Relaxed crystal structures

LaAgTe2 (R-3m), relaxed in r2SCAN+rVV10:
{"group": "R-3m", "cell": {"a": 4.596, "c": 20.447}, "sites": [["La", "3a", 0, 0, 0], ["Ag", "3b", 0, 0, 0.5], ["Te", "6c", 0, 0, 0.2444]]}

LaAgTe2 (R-3m), relaxed in r2SCAN+rVV10:
{"group": "R-3m", "cell": {"a": 4.742, "c": 25.866}, "sites": [["Ag", "3a", 0, 0, 0], ["La", "3b", 0, 0, 0.5], ["Te", "6c", 0, 0, 0.1009]]}

TlAcTe2 (R-3m), relaxed in r2SCAN+rVV10:
{"group": "R-3m", "cell": {"a": 4.787, "c": 24.106}, "sites": [["Ac", "3a", 0, 0, 0], ["Tl", "3b", 0, 0, 0.5], ["Te", "6c", 0, 0, 0.2558]]}

LaCuTe2 (R-3m), relaxed in r2SCAN+rVV10:
{"group": "R-3m", "cell": {"a": 4.762, "c": 24.579}, "sites": [["Cu", "3a", 0, 0, 0], ["La", "3b", 0, 0, 0.5], ["Te", "6c", 0, 0, 0.0979]]}

AcCuTe2 (R-3m), relaxed in r2SCAN+rVV10:
{"group": "R-3m", "cell": {"a": 4.959, "c": 24.644}, "sites": [["Cu", "3a", 0, 0, 0], ["Ac", "3b", 0, 0, 0.5], ["Te", "6c", 0, 0, 0.0977]]}
